Relaxed surfaces of TiSi39C40 (Pm)

Miller indices refer to the conventional cell with roughly a = 5.3 Å, b = 15.4 Å, c = 10.1 Å, beta = 90.0°. A slab's termination, or an adsorbate's site, needn't be the most stable one. Unless it was free, the lattice is the bulk crystal's, which may come from another functional.

A (010) slab (40 C, 39 Si and 1 Ti atoms), relaxed in r2SCAN with the first 32 atoms held:
80
Lattice="5.3428 0 0 -0.0006 10.0863 0 0 0 28.586" pbc="T T F"
Si 2.672 0 11.996
C 4.45 0.623 12.016
Si 4.453 2.52 11.991
C 2.672 3.152 11.986
Si 2.672 5.043 11.985
C 0.893 5.668 11.987
Si 0.892 7.563 11.988
C 2.672 8.196 11.986
C 1.779 0.624 13.532
Si 1.781 2.521 13.528
C 0.002 3.153 13.529
Si 0.002 5.043 13.527
C 3.564 5.666 13.526
Si 3.564 7.563 13.527
C 0.002 8.194 13.529
Si 0 10.084 13.539
Si 2.673 0 15.068
C 4.451 0.624 15.068
Si 4.453 2.521 15.068
C 2.673 3.152 15.068
Si 2.673 5.042 15.068
C 0.893 5.666 15.068
Si 0.893 7.562 15.068
C 2.673 8.195 15.068
C 1.779 0.624 16.603
Si 1.781 2.521 16.607
C 0.002 3.153 16.607
Si 0.002 5.043 16.608
C 3.564 5.666 16.609
Si 3.564 7.563 16.608
C 0.002 8.194 16.606
Si 0 10.084 16.597
Ti 5.291 0.16 7.142
C 1.816 0.669 7.412
C 0.001 3.116 7.35
C 3.607 5.729 7.431
C 5.305 8.328 7.374
Si 1.617 2.404 7.649
Si 5.162 4.885 7.579
Si 3.761 7.476 7.629
Si 0.87 7.608 8.83
Si 2.685 0.003 8.894
Si 4.446 2.5 8.9
C 2.689 3.183 8.916
Si 2.658 5.065 8.875
C 0.894 5.684 8.863
C 2.647 8.205 8.901
C 4.435 0.643 8.966
C 0.002 8.186 10.44
C 1.781 0.619 10.461
Si 1.772 2.511 10.474
C 5.339 3.156 10.451
Si 5.332 5.046 10.456
C 3.549 5.666 10.451
Si 3.563 7.56 10.462
Si 5.341 10.082 10.456
C 4.465 0.619 18.134
Si 4.449 2.516 18.133
Si 2.662 5.036 18.137
C 0.882 5.664 18.139
Si 0.897 7.561 18.134
Si 2.682 10.08 18.134
C 2.664 3.144 18.154
C 2.681 8.188 18.153
Si 0.008 0.014 19.713
C 1.768 0.643 19.705
C 0.019 3.176 19.693
Si 5.336 5.057 19.717
C 3.577 5.686 19.708
C 5.326 8.219 19.693
Si 1.783 2.529 19.754
Si 3.561 7.573 19.754
Si 4.257 2.428 20.965
Si 2.501 4.93 21.01
Si 1.088 7.472 20.965
Si 2.843 9.973 21.008
C 4.415 0.695 21.144
C 0.93 5.739 21.147
C 2.678 3.191 21.242
C 2.666 8.234 21.242

A (100) slab (80 C, 78 Si and 2 Ti atoms), relaxed in r2SCAN with the first 60 atoms held:
160
Lattice="10.0863 0 0 0 15.4355 0 0 0 24.5105" pbc="T T F"
Ti 0.064 0 10.917
C 3.123 0 10.921
Si 5.038 0 10.92
C 8.123 0 10.922
C 3.16 3.102 10.926
Si 5.046 3.097 10.924
C 8.193 3.098 10.924
Si 10.084 3.134 10.922
C 3.153 6.179 10.926
Si 5.043 6.177 10.926
C 8.194 6.179 10.926
Si 10.084 6.189 10.925
Si 10.084 9.247 10.925
C 3.153 9.257 10.926
Si 5.043 9.258 10.926
C 8.194 9.256 10.926
C 3.16 12.333 10.926
Si 5.046 12.338 10.924
C 8.193 12.338 10.924
Si 10.084 12.301 10.922
C 5.657 1.551 11.811
Si 7.557 1.552 11.812
C 5.668 4.637 11.817
Si 7.563 4.638 11.816
C 5.666 7.718 11.818
Si 7.562 7.718 11.817
C 5.668 10.799 11.817
Si 7.563 10.797 11.816
C 5.657 13.885 11.811
Si 7.557 13.884 11.812
Si 2.533 0 12.731
C 0.624 3.109 12.693
Si 2.522 3.096 12.702
C 0.624 6.182 12.703
Si 2.52 6.178 12.705
C 0.624 9.253 12.703
Si 2.52 9.257 12.705
C 0.624 12.326 12.693
Si 2.522 12.339 12.702
C 0.662 0 12.834
C 8.192 1.549 13.594
Si -0.001 1.575 13.597
C 3.163 1.554 13.592
Si 5.046 1.551 13.591
Si 0 4.646 13.596
C 3.151 4.636 13.596
Si 5.043 4.635 13.597
C 8.195 4.636 13.596
Si 0 7.718 13.597
C 3.152 7.718 13.597
Si 5.042 7.718 13.598
C 8.195 7.718 13.597
Si 0 10.79 13.596
C 3.151 10.8 13.596
Si 5.043 10.8 13.597
C 8.195 10.799 13.596
Si -0.001 13.861 13.597
C 3.163 13.881 13.592
Si 5.046 13.885 13.591
C 8.192 13.886 13.594
C 0.7 0 7.522
C 0.698 3.102 7.474
Si 2.416 3.097 7.543
C 0.703 6.18 7.506
C 0.703 9.255 7.506
C 0.698 12.333 7.474
Si 2.416 12.338 7.543
Si 2.416 0 7.575
Si 2.418 6.178 7.568
Si 2.418 9.257 7.568
C 3.279 1.553 8.118
Si 10.012 1.562 8.117
C 3.276 4.634 8.133
Si 10.02 4.639 8.136
C 3.279 7.718 8.137
Si 10.019 7.718 8.145
C 3.276 10.802 8.133
Si 10.02 10.797 8.136
C 3.279 13.883 8.118
Si 10.012 13.874 8.117
C 8.176 1.546 8.299
C 8.182 4.634 8.307
C 8.181 7.718 8.309
C 8.182 10.802 8.307
C 8.176 13.89 8.299
Si 5.115 1.549 8.386
Si 5.118 4.634 8.388
Si 5.119 7.718 8.391
Si 5.118 10.802 8.388
Si 5.115 13.886 8.386
C 5.699 0 9.134
Si 7.62 0 9.077
C 5.713 3.09 9.145
Si 7.627 3.09 9.083
C 5.714 6.175 9.149
Si 7.627 6.176 9.087
C 5.714 9.26 9.149
Si 7.627 9.26 9.087
C 5.713 12.346 9.145
Si 7.627 12.346 9.083
Si 2.493 1.573 10.048
C 0.659 1.668 9.974
C 0.616 4.663 10.029
C 0.619 7.718 10.037
C 0.616 10.773 10.029
C 0.659 13.768 9.974
Si 2.493 13.863 10.048
Si 2.481 4.642 10.056
Si 2.483 7.718 10.059
Si 2.481 10.794 10.056
C 5.642 0 14.49
Si 7.566 0 14.527
C 5.661 3.095 14.475
Si 7.523 3.088 14.455
C 5.658 6.176 14.483
Si 7.522 6.176 14.46
C 5.658 9.259 14.483
Si 7.522 9.26 14.46
C 5.661 12.341 14.475
Si 7.523 12.347 14.455
C 0.685 1.632 15.325
C 0.685 13.803 15.325
Si 2.583 1.61 15.399
C 0.663 4.644 15.387
Si 2.581 4.641 15.437
C 0.667 7.718 15.375
Si 2.58 7.718 15.436
C 0.663 10.791 15.387
Si 2.581 10.795 15.437
Si 2.583 13.825 15.399
Si 0.023 3.101 16.108
Si 0.062 6.183 16.131
Si 0.062 9.252 16.131
Si 0.023 12.334 16.108
C 3.163 3.108 16.214
C 3.135 6.179 16.214
C 3.135 9.256 16.214
C 3.163 12.328 16.214
C 2.953 0 16.277
Ti 0.683 0 16.415
Si 4.925 0 16.368
C 8.395 0 16.419
Si 4.994 3.092 16.365
C 8.284 3.082 16.38
Si 4.97 6.176 16.375
C 8.314 6.176 16.391
Si 4.97 9.26 16.375
C 8.314 9.259 16.391
Si 4.994 12.344 16.365
C 8.284 12.353 16.38
Si 7.452 1.494 16.926
Si 7.45 4.631 16.947
Si 7.45 10.805 16.947
Si 7.452 13.941 16.926
C 5.72 1.535 17.002
C 5.738 4.638 17.012
C 5.737 7.718 17.008
Si 7.45 7.718 16.952
C 5.738 10.798 17.012
C 5.72 13.901 17.002

A (001) slab (80 C, 78 Si and 2 Ti atoms), relaxed in r2SCAN with the first 80 atoms held:
160
Lattice="5.3428 0 0 0 15.4355 0 0 0 32.9841" pbc="T T F"
Si 5.338 0 12.39
Si 2.667 1.551 12.398
Si 0 3.097 12.398
Si 2.672 4.635 12.395
Si 0.002 6.177 12.395
Si 2.673 7.718 12.395
Si 0.002 9.258 12.395
Si 2.672 10.8 12.395
Si 0 12.338 12.398
Si 2.667 13.885 12.398
C 3.55 0 13.008
C 0.886 1.551 13.01
C 3.561 3.092 13.021
C 0.893 4.637 13.02
C 3.564 6.176 13.019
C 0.893 7.718 13.018
C 3.564 9.259 13.019
C 0.893 10.799 13.02
C 3.561 12.343 13.021
C 0.886 13.885 13.01
Si 3.554 0 14.909
Si 0.887 1.552 14.909
Si 3.562 3.094 14.916
Si 0.892 4.638 14.915
Si 3.564 6.177 14.916
Si 0.893 7.718 14.914
Si 3.564 9.258 14.916
Si 0.892 10.797 14.915
Si 3.562 12.341 14.916
Si 0.887 13.884 14.909
C 5.341 0 15.475
C 2.67 1.549 15.544
C 5.342 3.098 15.545
C 2.672 4.636 15.548
C 0.002 6.179 15.546
C 2.673 7.718 15.547
C 0.002 9.256 15.546
C 2.672 10.799 15.548
C 5.342 12.338 15.545
C 2.67 13.886 15.544
Si 2.673 1.575 17.438
Si 5.34 3.134 17.436
Si 2.671 4.646 17.439
Si 0 6.189 17.437
Si 2.672 7.718 17.438
Si 0 9.247 17.437
Si 2.671 10.79 17.439
Si 5.34 12.301 17.436
Si 2.673 13.861 17.438
Ti 5.335 0 17.503
C 1.909 0 18.101
C 4.408 1.677 18.102
C 1.768 3.109 18.062
C 4.449 4.666 18.061
C 1.778 6.182 18.062
C 4.45 7.718 18.063
C 1.778 9.253 18.062
C 4.449 10.77 18.061
C 1.768 12.326 18.062
C 4.408 13.758 18.102
Si 1.806 0 19.972
Si 4.442 1.574 19.969
Si 1.778 3.096 19.96
Si 4.452 4.641 19.958
Si 1.78 6.178 19.959
Si 4.453 7.718 19.959
Si 1.78 9.257 19.959
Si 4.452 10.794 19.958
Si 1.778 12.339 19.96
Si 4.442 13.861 19.969
C 5.339 0 20.561
C 2.667 1.554 20.602
C 0.001 3.102 20.599
C 2.672 4.636 20.59
C 0.001 6.179 20.592
C 2.673 7.718 20.591
C 0.001 9.257 20.592
C 2.672 10.8 20.59
C 0.001 12.333 20.599
C 2.667 13.881 20.602
Si 2.659 7.718 6.975
Ti 5.299 0 7.109
Si 5.328 2.939 7.111
Si 5.328 12.497 7.111
Si 2.664 1.451 7.258
Si 2.664 13.984 7.258
Si 5.324 6.157 7.637
Si 5.324 9.278 7.637
Si 2.635 4.587 7.7
Si 2.635 10.848 7.7
C 1.761 3.05 7.904
C 4.443 4.594 7.88
C 1.775 6.179 7.927
C 4.432 7.718 7.914
C 1.775 9.257 7.927
C 4.443 10.842 7.88
C 1.761 12.386 7.904
C 1.751 0 8.043
C 4.408 1.555 8.022
C 4.408 13.881 8.022
Si 1.773 3.046 9.846
Si 1.773 12.389 9.846
Si 1.747 0 9.886
Si 4.44 1.514 9.868
Si 4.468 4.59 9.876
Si 1.793 6.181 9.883
Si 4.442 7.718 9.871
Si 1.793 9.254 9.883
Si 4.468 10.845 9.876
Si 4.44 13.921 9.868
C 5.329 0 10.537
C 2.663 1.543 10.508
C 0.002 3.078 10.487
C 2.675 4.628 10.474
C 0.001 6.172 10.473
C 2.674 7.718 10.482
C 0.001 9.264 10.473
C 2.675 10.808 10.474
C 0.002 12.358 10.487
C 2.663 13.893 10.508
Si 5.339 0 22.481
Si 2.669 1.546 22.514
Si 0.002 3.094 22.516
Si 2.672 4.638 22.496
Si 0.002 6.173 22.502
Si 2.678 7.718 22.507
Si 0.002 9.262 22.502
Si 2.672 10.798 22.496
Si 0.002 12.341 22.516
Si 2.669 13.89 22.514
C 3.568 0 23.035
C 3.567 6.172 23.049
C 3.567 9.264 23.049
C 0.883 1.535 23.058
C 3.555 3.098 23.076
C 0.898 4.637 23.05
C 0.889 7.718 23.074
C 0.898 10.799 23.05
C 3.555 12.338 23.076
C 0.883 13.9 23.058
Si 3.552 0 24.994
Si 0.892 4.617 25.016
Si 3.575 6.196 25.023
Si 3.575 9.239 25.023
Si 0.892 10.819 25.016
Si 0.918 1.569 25.07
Si 3.598 3.07 25.131
Si 0.929 7.718 25.137
Si 3.598 12.365 25.131
Si 0.918 13.867 25.07
C 0.014 0 25.3
C 2.689 4.632 25.339
C 2.689 10.804 25.339
C 2.691 1.534 25.437
C 0.016 6.17 25.385
C 0.016 9.266 25.385
C 2.691 13.901 25.437
C 0.028 3.091 25.475
C 2.701 7.718 25.476
C 0.028 12.345 25.475

A (010) slab (40 C, 39 Si and 1 Ti atoms), relaxed in RPBE with the first 56 atoms held:
80
Lattice="5.3984 0 0 -0.0006 10.1903 0 0 0 28.7306" pbc="T T F"
Ti 5.346 0.165 5.9
C 5.396 3.149 6.089
C 5.364 8.423 6.123
C 1.83 0.677 6.163
C 3.651 5.792 6.171
Si 5.219 4.935 6.337
Si 1.627 2.431 6.403
Si 3.811 7.555 6.388
Si 2.696 5.125 7.635
C 0.913 5.75 7.624
Si 0.875 7.694 7.599
Si 2.71 0.01 7.665
C 4.482 0.65 7.744
Si 4.499 2.527 7.667
C 2.725 3.224 7.669
C 2.672 8.296 7.659
C 1.787 0.63 9.242
Si 1.797 2.548 9.228
C 0.002 3.192 9.234
Si 0 5.098 9.229
C 3.598 5.727 9.224
Si 3.599 7.642 9.226
C -0.001 8.277 9.23
Si 5.395 10.188 9.267
Si 2.699 0 10.794
C 4.496 0.629 10.814
Si 4.499 2.546 10.789
C 2.7 3.184 10.784
Si 2.7 5.095 10.783
C 0.902 5.726 10.785
Si 0.901 7.641 10.787
C 2.7 8.28 10.784
C 1.797 0.63 12.346
Si 1.8 2.547 12.342
C 0.002 3.186 12.343
Si 0.002 5.095 12.342
C 3.601 5.725 12.34
Si 3.601 7.641 12.341
C 0.002 8.278 12.343
Si 0 10.188 12.353
Si 2.701 0 13.898
C 4.497 0.631 13.898
Si 4.5 2.547 13.898
C 2.701 3.184 13.898
Si 2.701 5.095 13.898
C 0.903 5.725 13.898
Si 0.902 7.64 13.898
C 2.701 8.279 13.898
C 1.797 0.63 15.45
Si 0 10.188 15.443
Si 1.8 2.547 15.454
C 0.002 3.186 15.453
Si 0.002 5.095 15.454
C 3.601 5.725 15.455
Si 3.601 7.641 15.455
C 0.002 8.278 15.453
C 4.511 0.626 16.996
Si 4.495 2.541 16.997
C 2.692 3.176 17.017
Si 2.69 5.087 17.001
C 0.892 5.723 17
Si 0.907 7.639 16.997
C 2.71 8.272 17.017
Si 2.711 10.184 16.997
Si 0.005 0.015 18.59
C 1.783 0.649 18.584
Si 1.804 2.556 18.633
C 0.021 3.209 18.572
Si 5.397 5.11 18.593
C 3.619 5.745 18.586
Si 3.598 7.652 18.633
C 5.381 8.304 18.572
Si 4.29 2.451 19.843
Si 1.112 7.546 19.844
Si 2.527 4.976 19.893
Si 2.875 10.071 19.891
C 4.46 0.702 20.04
C 0.942 5.797 20.043
C 2.698 3.22 20.149
C 2.704 8.315 20.149

A (010) slab with C added as an adsorbate (41 C, 39 Si and 1 Ti atoms), relaxed in RPBE with the first 56 atoms held:
81
Lattice="5.3984 0 0 -0.0006 10.1903 0 0 0 28.7306" pbc="T T F"
Ti 5.346 0.165 5.9
C 5.396 3.149 6.089
C 5.364 8.423 6.123
C 1.83 0.677 6.163
C 3.651 5.792 6.171
Si 5.219 4.935 6.337
Si 1.627 2.431 6.403
Si 3.811 7.555 6.388
Si 2.696 5.125 7.635
C 0.913 5.75 7.624
Si 0.875 7.694 7.599
Si 2.71 0.01 7.665
C 4.482 0.65 7.744
Si 4.499 2.527 7.667
C 2.725 3.224 7.669
C 2.672 8.296 7.659
C 1.787 0.63 9.242
Si 1.797 2.548 9.228
C 0.002 3.192 9.234
Si 0 5.098 9.229
C 3.598 5.727 9.224
Si 3.599 7.642 9.226
C -0.001 8.277 9.23
Si 5.395 10.188 9.267
Si 2.699 0 10.794
C 4.496 0.629 10.814
Si 4.499 2.546 10.789
C 2.7 3.184 10.784
Si 2.7 5.095 10.783
C 0.902 5.726 10.785
Si 0.901 7.641 10.787
C 2.7 8.28 10.784
C 1.797 0.63 12.346
Si 1.8 2.547 12.342
C 0.002 3.186 12.343
Si 0.002 5.095 12.342
C 3.601 5.725 12.34
Si 3.601 7.641 12.341
C 0.002 8.278 12.343
Si 0 10.188 12.353
Si 2.701 0 13.898
C 4.497 0.631 13.898
Si 4.5 2.547 13.898
C 2.701 3.184 13.898
Si 2.701 5.095 13.898
C 0.903 5.725 13.898
Si 0.902 7.64 13.898
C 2.701 8.279 13.898
C 1.797 0.63 15.45
Si 0 10.188 15.443
Si 1.8 2.547 15.454
C 0.002 3.186 15.453
Si 0.002 5.095 15.454
C 3.601 5.725 15.455
Si 3.601 7.641 15.455
C 0.002 8.278 15.453
C 4.507 0.624 17.004
Si 4.493 2.536 17
C 2.703 3.191 17.004
Si 2.703 5.111 17.018
C 0.9 5.722 17.006
Si 0.904 7.64 17.002
C 2.708 8.271 17.01
Si 2.71 10.172 16.993
Si 1.755 2.523 18.501
Si 5.389 0.01 18.614
C 1.777 0.636 18.581
C 0.002 3.193 18.556
Si 0.026 5.115 18.613
C 3.635 5.746 18.564
Si 3.6 7.646 18.614
C 5.376 8.305 18.573
C 2.635 3.234 19.941
Si 1.084 7.553 19.878
Si 2.896 10.058 19.888
Si 4.45 2.464 19.999
C 4.478 0.678 20.111
Si 2.645 5.174 20.059
C 0.945 5.802 20.078
C 2.7 8.3 20.131
C 3.478 3.742 20.921

A (010) slab (40 C, 39 Si and 1 Ti atoms), relaxed in RPBE with the first 56 atoms held:
80
Lattice="5.3984 0 0 -0.0006 10.1903 0 0 0 28.7306" pbc="T T F"
C 2.698 3.229 6.08
C 2.698 8.325 6.08
C 4.453 0.71 6.196
C 0.942 5.806 6.181
Si 2.527 4.986 6.332
Si 2.866 10.081 6.341
Si 4.29 2.459 6.384
Si 1.106 7.556 6.381
Si 5.392 0.024 7.648
C 1.774 0.66 7.647
Si 1.807 2.566 7.6
Si 0.002 5.118 7.632
C 3.623 5.755 7.637
Si 3.591 7.662 7.598
C 0.023 3.217 7.654
C 5.374 8.313 7.655
Si 2.699 0 9.229
C 4.496 0.629 9.249
Si 4.499 2.546 9.224
C 2.7 3.184 9.219
Si 2.7 5.095 9.218
C 0.902 5.726 9.22
Si 0.901 7.641 9.221
C 2.7 8.28 9.219
C 1.797 0.63 10.781
Si 1.8 2.547 10.777
C 0.002 3.186 10.777
Si 0.002 5.095 10.776
C 3.601 5.725 10.775
Si 3.601 7.641 10.776
C 0.002 8.278 10.778
Si 0 10.188 10.788
Si 2.701 0 12.333
C 4.497 0.631 12.333
Si 4.5 2.547 12.333
C 2.701 3.184 12.333
Si 2.701 5.095 12.333
C 0.903 5.725 12.333
Si 0.902 7.64 12.333
C 2.701 8.279 12.333
C 1.797 0.63 13.884
Si 1.8 2.547 13.888
C 0.002 3.186 13.888
Si 0.002 5.095 13.889
C 3.601 5.725 13.89
Si 3.601 7.641 13.889
C 0.002 8.278 13.887
Si 0 10.188 13.877
Si 2.699 0 15.437
C 4.496 0.629 15.417
Si 4.499 2.546 15.441
C 2.7 3.184 15.447
Si 2.7 5.095 15.447
C 0.902 5.726 15.445
Si 0.901 7.641 15.444
C 2.7 8.28 15.446
C 1.798 0.626 16.987
Si 1.79 2.537 16.975
C 5.395 3.188 16.998
Si 5.387 5.098 16.994
C 3.587 5.725 16.996
Si 3.601 7.639 16.988
C 0.003 8.271 17.009
Si 5.395 10.187 16.994
C 4.48 0.65 18.501
C 2.718 3.218 18.548
Si 2.711 0.005 18.569
Si 4.493 2.526 18.565
Si 2.689 5.118 18.588
C 0.907 5.745 18.601
Si 0.877 7.687 18.635
C 2.674 8.291 18.564
Si 1.624 2.428 19.818
Si 3.811 7.549 19.836
Si 5.213 4.93 19.888
C 1.828 0.674 20.066
C 5.394 3.147 20.141
C 3.644 5.787 20.051
C 5.364 8.416 20.11
Ti 5.351 0.16 20.34
